Relaxed crystal structures

AgIn3 (R-3m), relaxed in r2SCAN:
{"group": "R-3m", "cell": {"a": 3.482, "c": 27.002}, "sites": [["Ag", "3a", 0, 0, 0], ["In", "3b", 0, 0, 0.5], ["In", "6c", 0, 0, 0.2563]]}

AgBi3 (Imm2), relaxed in r2SCAN:
{"group": "Imm2", "cell": {"a": 3.372, "b": 12.813, "c": 5.485}, "sites": [["Ag", "2a", 0, 0, 0], ["Bi", "2b", 0, 0.5, 0.0339], ["Bi", "4d", 0, 0.3146, 0.6447]]}
